Relaxed surfaces of RbLa3Hf4Te2Sb2O24 (P1)

Miller indices refer to the conventional cell with roughly a = 11.3 Å, b = 7.8 Å, c = 5.6 Å, alpha = 90.0°, beta = 90.0°, gamma = 90.0°. A slab's termination, or an adsorbate's site, needn't be the most stable one. Unless it was free, the lattice is the bulk crystal's, which may come from another functional.

A (121) slab (16 Hf, 12 La, 96 O, 4 Rb, 8 Sb and 8 Te atoms), relaxed in r2SCAN with the first 56 atoms held:
144
Lattice="12.5331 0 0 -5.1454 12.708 0 0 0 28.3421" pbc="T T F"
O 0.637 1.765 11.914
O 4.997 10.633 11.944
O 6.685 8.376 12.009
O 0.891 4.648 12.123
Te 11.249 1.626 12.226
Hf 8.624 7.93 12.159
O 6.618 1.153 12.281
Hf 2.122 8.301 12.489
O 9.351 1.431 12.559
Sb 4.763 1.957 12.558
La -1.544 5.204 12.577
O -1.695 7.685 12.578
La 4.438 5.525 12.846
La 2.938 11.859 12.824
O 3.251 3.181 12.91
Rb -3.588 12.126 13.031
Hf 7.836 2.757 13.111
Sb 5.211 9.06 13.132
O -3.263 9.53 13.318
O 5.877 3.49 13.378
Te -1.316 9.372 13.441
O 11.5 0.228 13.48
O -0.915 2.998 13.508
Hf 1.337 3.078 13.47
O 0.575 9.087 13.67
O 8.734 4.416 13.805
O 2.462 6.757 13.829
O 3.377 9.568 13.842
O 8.29 7.088 14.079
O 5.307 7.446 14.241
O -1.262 11.09 14.263
O 4.653 1.32 14.418
O 6.338 10.078 14.389
O 1.49 1.555 14.829
O 1.225 4.492 14.879
O 1.524 11.898 14.928
O 7.573 1.939 15.008
O -1.932 5.778 14.979
O 4.115 12.389 15.074
O -1.679 8.661 15.188
Hf 6.055 11.943 15.223
O 4.049 5.167 15.346
Te 8.679 5.639 15.291
O 6.782 5.444 15.624
Sb 2.194 5.97 15.622
La 8.42 9.217 15.642
O -4.264 11.698 15.643
Hf -0.447 12.314 15.553
La 5.514 3.164 15.889
La 1.869 9.539 15.911
O 0.682 7.194 15.974
Rb -1.011 3.431 16.095
Sb 7.788 0.365 16.197
Hf 5.266 6.77 16.176
O 11.846 0.835 16.383
O 3.307 7.503 16.442
O -4.324 11.565 7.981
O 1.33 9.819 8.268
O 11.649 2.07 8.377
O 4.641 6.085 8.484
O 1.546 6.087 8.707
Rb -0.598 7.974 8.656
O 6.627 3.847 8.939
O 9.403 4.381 8.996
O -1.962 10.422 8.967
O 7.504 6.711 9.131
O 3.34 0.724 9.188
La 1.099 1.19 9.256
Hf -1.265 3.708 9.263
O 4.064 10 9.279
Te -3.807 10.437 9.341
O 0.895 3.599 9.603
Hf 4.763 4.544 9.567
La 5.526 7.779 9.571
O 6.785 10.119 9.593
Sb 2.207 10.713 9.58
La 6.937 1.677 9.844
O 0.773 12.123 9.85
Sb 7.899 5.074 9.981
Hf 5.307 11.338 10.15
O 3.36 12.287 10.177
Te 1.267 5.363 10.335
O -0.699 5.522 10.262
Hf -1.228 11.95 10.274
O 8.934 8.88 10.378
O -3.533 11.784 10.579
O 11.23 0.385 10.78
O 5.018 2.691 10.764
O 3.157 5.026 10.788
O 5.86 5.531 10.91
O 10.786 3.086 11.101
O 7.896 3.481 11.236
O 1.313 7.117 11.227
O 8.907 6.034 11.448
O 2.088 10.105 11.436
O -1.082 10.254 11.812
O 4.092 7.932 11.902
O 3.87 0.395 11.971
Te 1.273 0.71 16.45
O 8.989 4.194 16.503
Hf -1.261 7.126 16.481
O 9.056 6.969 16.656
O 3.117 0.264 16.821
O -0.093 10.72 16.92
O 5.981 0.818 16.976
O 6.134 8.426 16.965
O 1.288 2.382 17.313
O 2.766 11.409 17.287
O 5.779 11.048 17.378
O 8.845 1.356 17.548
O 2.106 5.314 17.516
O 4.087 3.121 17.887
O -1.098 5.587 17.926
O 6.713 3.736 18.084
O 8.193 9.725 18.057
Hf 8.625 3.336 18.154
O 5.089 5.95 18.163
O -1.27 8.427 18.153
O -4.281 12.702 18.262
Te 6.1 9.535 18.539
La 10.855 0.415 18.748
O 1.481 9.053 18.656
Sb -0.289 9.983 18.659
Hf 2.097 3.405 18.795
La 2.921 6.98 18.841
O 10.659 2.854 18.949
O 4.178 9.37 18.913
La 4.565 0.938 19.148
Sb 5.103 4.242 19.125
Hf 2.794 10.901 19.155
Hf -3.843 11.14 19.236
O 9.218 4.77 19.424
Te -1.357 4.659 19.518
O -1.853 10.866 19.488
O 0.794 11.358 19.612
O 0.402 3.998 19.688
O 2.646 1.778 19.751
O 6.5 8.262 19.753
O 3.393 4.839 19.891
Rb 9.073 7.419 19.858
O 6.774 11.001 19.855
O 3.927 12.226 19.874
O 5.535 2.83 20.302
O -1.29 5.765 20.934

A (211) slab (12 Hf, 9 La, 72 O, 3 Rb, 6 Sb and 6 Te atoms), relaxed in r2SCAN with the first 38 atoms held:
108
Lattice="9.5722 0 0 -2.8436 14.4327 0 0 0 26.5101" pbc="T T F"
O 2.503 0.126 11.483
O 7.473 8.435 11.494
O 6.706 13.357 11.835
Hf 3.478 1.793 11.986
La 6.725 3.423 11.95
O 7.74 5.749 12.021
O 7.227 0.788 12.08
O -0.377 3.346 12.077
O 5.35 6.82 12.281
Sb -0.998 12.895 12.319
Sb 1.793 8.767 12.438
O 2.934 10.458 12.403
La 5.321 11.32 12.506
O -1.726 11.023 12.623
Hf 0.145 5.444 12.71
O 0.848 12.348 12.684
O 0.387 7.425 12.8
O 4.431 3.645 12.881
O 4.768 0.669 13.243
O 2.004 4.873 13.346
O 3.507 12.915 13.526
Te 6.577 0.378 13.846
O 2.57 2.201 13.811
O 2.938 7.9 13.786
La -1.443 8.882 13.998
O 5.579 9.263 13.965
Hf 4.87 7.282 14.121
O 0.963 9.719 14.071
Hf 2.071 11.512 14.102
O -1.218 13.626 14.136
O 6.867 2.281 14.169
Te 3.277 3.927 14.405
Rb 0.033 2.384 14.486
O -0.719 5.037 14.467
O 5.472 14.386 14.467
O 6.794 6.886 14.784
O 4.118 5.544 15.027
O 5.876 11.668 15.016
O 2.208 8.325 7.895
O 3.539 1.474 7.995
O 6.012 3.051 8.067
O 2.624 6.944 8.312
O -0.088 3.962 8.514
Hf 7.34 4.324 8.714
Sb 5.217 1.356 8.869
O -0.856 9.31 8.875
Sb 5.306 11.755 8.872
O 6.966 0.617 9.012
O 6.533 13.386 9.022
La -0.791 14.415 9.1
O 7.85 6.413 9.305
La 0.399 7.498 9.326
Hf 3.664 8.469 9.344
O 3.493 10.397 9.373
O 1.632 13.968 9.415
O 5.459 7.688 9.679
O 0.198 1.414 9.933
O 7.859 3.053 10.05
O 6.032 5.042 10.174
O 6.259 10.693 10.22
Te 0.325 3.305 10.283
Hf 8.275 0.041 10.445
O -0.593 12.144 10.391
Rb 3.434 5.187 10.541
Hf -1.352 10.193 10.492
La 1.973 11.964 10.512
O 4.383 12.642 10.456
O 4.947 2.181 10.616
O 2.136 2.85 10.665
O 0.683 5.199 10.67
Te 6.659 6.796 10.851
O 2.595 7.889 10.881
O 0.602 9.592 11.117
O 3.426 10.562 15.376
Hf 6.918 13.308 15.389
O 4.396 2.895 15.526
O 5.953 0.367 15.628
O 0.997 12.346 15.643
O 7.272 9.736 15.842
Sb 5.22 9.977 15.819
O 2.031 3.869 15.856
La 1.94 8.393 16.036
La 3.649 0.56 16.125
Sb 8.015 5.944 16.098
O -0.576 7.796 16.149
O 4.473 8.117 16.054
Hf 6.237 2.527 16.253
O 6.608 4.543 16.458
O 0.791 0.522 16.702
O -1.44 12.328 16.673
O 8.119 2.17 17.092
O 2.331 6.531 17.216
O -0.301 5.174 17.328
O 1.449 10.31 17.294
Te 0.185 11.649 17.316
La 4.738 5.947 17.449
O 5.1 1.589 17.561
Hf 1.669 4.712 17.581
Hf 7.552 8.938 17.565
O 7.01 6.991 17.653
O 5.697 9.842 17.713
Te -0.086 1.457 18.05
O 0.747 13.122 18.236
O -0.859 10.394 18.365
O 3.415 4.542 18.487
O 1.079 2.749 18.558
O 8.83 0.366 19.305
Rb 3.136 14.116 19.292

A (-121) slab (16 Hf, 12 La, 96 O, 4 Rb, 8 Sb and 8 Te atoms), relaxed in r2SCAN with the first 56 atoms held:
144
Lattice="12.5169 0 0 5.1092 12.7226 0 0 0 28.0604" pbc="T T F"
O 12.083 6.121 11.814
O 5.431 2.304 11.88
Hf 10.149 5.604 11.993
Sb 12.651 11.957 12.046
O 7.995 5.36 12.201
O 4.861 11.457 12.161
La 7.842 2.829 12.342
Hf 4.134 5.921 12.348
O 14.584 11.742 12.361
Te 6.589 12.295 12.375
Rb 1.703 3.152 12.592
La 15.876 9.521 12.578
O 3.016 0.649 12.706
Hf 10.913 0.419 12.839
Te 13.563 6.771 12.861
La 9.787 9.889 12.882
O 9.592 7.353 13.032
Hf 4.915 0.781 13.161
O 12.888 0.963 13.192
Sb 7.55 7.092 13.184
O 5.665 6.765 13.319
O 12.215 10.481 13.261
O 7.131 0.649 13.446
O 15.289 7.299 13.497
O 9.979 2.024 13.572
O 3.914 4.427 13.729
O 10.398 4.793 13.895
O 7.614 8.901 13.98
O 13.429 5.327 14.08
O 12.48 7.778 14.111
O 6.775 11.657 14.176
O 9.891 11.876 14.439
O 4.674 9.724 14.693
O 5.083 2.124 14.766
O 8.062 3.351 14.813
O 16.225 12.354 14.8
O 7.987 6.325 14.945
O 14.639 10.142 14.879
Sb 10.098 3.255 15.111
Hf 12.705 9.625 15.058
O 2.308 2.755 15.226
O 10.551 9.381 15.266
O 12.031 3.04 15.426
Te 4.036 3.593 15.44
La 10.399 6.85 15.407
Hf 6.691 9.942 15.413
La 0.806 0.82 15.643
Rb 4.259 7.173 15.657
O 5.572 4.671 15.771
La 7.234 1.188 15.947
Hf 13.469 4.44 15.904
Te 16.119 10.792 15.926
O 12.148 11.374 16.097
Hf 7.471 4.802 16.226
Sb 10.106 11.113 16.249
O 2.927 4.984 16.257
O 10.805 9.453 8.048
O 12.434 12.515 8.117
O 1.62 3.585 8.227
O 12 1.627 8.609
O 5.112 6.914 8.645
Rb 15.748 12.082 8.65
O 8.228 8.104 8.741
O 9.384 2.134 8.75
O 6.237 3.86 8.811
O 11.155 4.334 8.82
O 14.877 7.609 8.855
O 8.195 11.113 8.897
Hf 7.531 1.429 8.992
La 10.431 11.547 9.115
O 5.438 1.442 9.224
Sb 10.155 8.111 9.211
Hf 1.323 2.005 9.347
La 13.267 5.278 9.288
O 5.485 9.52 9.326
O 12.101 7.609 9.388
Te 4.099 8.23 9.405
Te 10.888 2.735 9.745
La 7.208 6.101 9.797
O 7.214 3.555 9.915
Hf 13.461 8.981 9.91
Hf 7.483 9.705 9.945
O 15.454 9.706 10
O 9.715 6.468 10.14
Sb 4.89 3.023 10.189
O 3.067 2.716 10.254
O 12.699 3.178 10.52
O 12.666 10.701 10.454
O 9.695 9.428 10.563
O 1.366 0.378 10.665
O 7.843 0.805 10.852
O 4.967 4.854 10.887
O 10.768 1.265 10.977
O 9.868 3.741 11.117
O 4.242 7.707 11.185
O 7.281 7.864 11.356
O 14.642 5.773 11.587
O 13.705 8.381 11.75
O 7.59 10.787 11.74
O 10.665 12.065 11.715
O 9.613 1.788 16.301
O 8.232 10.657 16.436
O 9.66 4.667 16.525
O 5.335 11.249 16.624
O 12.465 5.979 16.676
O 6.492 8.422 16.865
O 5.019 0.183 17.034
O 12.947 8.669 17.009
O 15.987 9.298 17.135
O 14.973 11.751 17.061
O 4.216 2.942 17.217
O 7.244 3.231 17.455
O 10.313 7.387 17.768
O 2.128 0.916 17.879
O 12.102 1.299 17.855
O 13.686 3.649 17.895
O 7.588 6.099 17.922
O 10.523 10.351 17.998
Hf 10.153 0.868 18.169
O 7.882 0.767 18.288
Sb 12.635 7.175 18.268
O 4.963 6.525 18.506
Te 6.564 7.583 18.502
La 3.438 4.587 18.635
O 14.578 6.824 18.619
Hf 4.207 1.001 18.734
Hf 3.435 8.372 18.84
La 13.381 10.941 18.808
Te 1.1 2.074 18.97
La 9.779 4.96 18.961
Hf 10.063 8.835 18.999
O 9.61 2.595 19.12
Sb 7.547 2.51 19.213
O 11.868 5.811 19.38
O 8.076 8.267 19.42
Rb 6.519 11.269 19.408
O 5.426 8.755 19.475
O 11.933 8.567 19.593
O 14.964 12.333 19.602
O 5.78 1.991 19.667
O 2.935 2.593 19.656
O 9.008 12.216 19.738
O 14.829 9.457 19.818
O 7.814 4.138 20.143

A (010) slab (16 Hf, 12 La, 96 O, 4 Rb, 8 Sb and 8 Te atoms), relaxed in r2SCAN with the first 60 atoms held:
144
Lattice="11.1704 0 0 -0.0182 11.3311 0 0 0 31.3252" pbc="T T F"
O 2.359 1.951 13.112
O 2.35 7.616 13.112
O 7.94 0.832 13.151
O 11.053 1.193 13.219
O 7.93 6.497 13.151
O 11.044 6.859 13.219
O 5.358 1.546 13.335
O 5.349 7.212 13.335
Te 1.561 0.254 13.552
Sb 7.127 2.574 13.614
Hf 3.947 3.096 13.569
Te 1.552 5.92 13.552
Sb 7.118 8.239 13.614
Hf 3.938 8.762 13.569
O 0.377 4.42 13.737
Hf 9.522 5.402 13.658
O 0.368 10.086 13.737
Hf 9.513 11.068 13.658
O 8.726 3.586 13.92
O 5.837 4.132 13.882
O 3.223 5.02 13.935
O 8.717 9.251 13.92
O 5.828 9.797 13.882
O 3.214 10.686 13.935
O 1.495 0.68 15.396
O 1.485 6.345 15.396
La 5.109 0.254 15.529
O 6.944 1.968 15.479
Rb 10.769 2.669 15.531
La 5.1 5.92 15.529
O 6.935 7.634 15.479
Rb 10.76 8.334 15.531
O 3.955 2.531 15.573
O 3.945 8.196 15.573
O 9.568 0.149 15.663
O 9.559 5.815 15.663
O 3.243 4.858 16.994
O 3.233 10.524 16.994
O 8.728 3.788 17.139
O 8.719 9.453 17.139
O 5.771 4.114 17.177
O 5.761 9.779 17.177
O 0.163 4.5 17.335
O 0.154 10.166 17.335
Hf 1.641 0.305 17.384
Hf 7.208 2.589 17.421
Hf 1.631 5.97 17.384
Hf 7.199 8.254 17.421
Sb 4.003 3.1 17.472
Te 9.619 5.426 17.529
Sb 3.994 8.765 17.472
Te 9.61 11.092 17.529
O 5.262 1.526 17.728
O 5.253 7.191 17.728
O 7.981 0.693 17.883
O 10.81 1.252 17.866
O 2.288 2.207 17.853
O 7.972 6.358 17.883
O 10.8 6.918 17.866
O 2.279 7.872 17.853
O 9.353 0.485 8.1
O 3.152 4.605 9.136
O 3.035 10.287 9.145
O 8.831 3.568 9.44
O 5.834 3.923 9.394
O 8.745 9.369 9.396
O 5.746 9.688 9.414
O 0.291 4.403 9.512
O 0.154 10.139 9.47
Te 9.674 5.358 9.664
Te 9.598 11.084 9.717
Hf 1.651 0.185 9.828
Hf 7.286 2.5 9.843
Sb 4.102 3.088 9.847
O 2.45 2.053 9.938
Hf 1.72 5.822 9.854
O 2.458 7.725 9.938
Hf 7.203 8.278 9.877
Sb 4.053 8.804 9.853
O 5.262 1.512 9.988
O 5.242 7.249 9.987
O 11.116 6.878 10.126
O 10.967 1.181 10.22
O 7.802 6.399 10.193
O 7.906 0.62 10.346
La 0.269 3.041 11.528
O 9.753 4.876 11.546
La 6.058 5.459 11.531
La 0.283 8.7 11.502
O 4.203 3.735 11.643
O 9.76 10.475 11.586
La 5.989 11.142 11.61
O 7.131 3.121 11.706
O 1.797 5.286 11.73
O 7.104 8.849 11.734
O 4.154 9.431 11.656
O 1.763 10.976 11.707
O 4.176 3.735 19.315
O 4.149 9.338 19.327
O 9.692 10.417 19.322
La 0.422 3.02 19.364
O 9.699 4.786 19.35
O 1.757 5.368 19.407
La 6.063 5.407 19.401
La 0.485 8.745 19.381
La 5.934 11.066 19.423
O 7.114 3.129 19.462
O 7.153 8.836 19.48
O 1.594 11.105 19.479
O 7.936 0.88 20.836
O 2.268 1.997 20.84
O 11 6.875 20.783
O 8.023 6.577 20.909
O 2.272 7.624 20.865
O 10.945 1.228 21.048
O 5.265 1.586 20.97
O 5.366 7.214 20.982
Hf 9.492 11.074 21.127
Te 1.454 5.923 21.197
Hf 3.877 3.162 21.307
O 0.348 4.346 21.32
Hf 9.55 5.368 21.318
Te 1.5 0.276 21.379
Sb 7.073 2.601 21.391
Sb 7.147 8.294 21.408
Hf 3.935 8.747 21.364
O 0.253 10.076 21.481
O 5.763 4.189 21.6
O 5.786 9.815 21.634
O 3.188 10.678 21.647
O 8.607 3.697 21.839
O 3.043 5.075 21.861
O 8.689 9.41 21.895
O 6.792 1.826 23.137
O 0.811 6.122 23.143
O 1.423 0.569 23.186
La 4.919 0.58 23.15
O 3.847 2.496 23.167
O 10.543 5.863 23.173
La 5.155 6.173 23.151
O 6.901 7.566 23.185
O 3.865 7.937 23.159
Rb 0.88 3.152 23.744
Rb 10.833 8.56 23.677
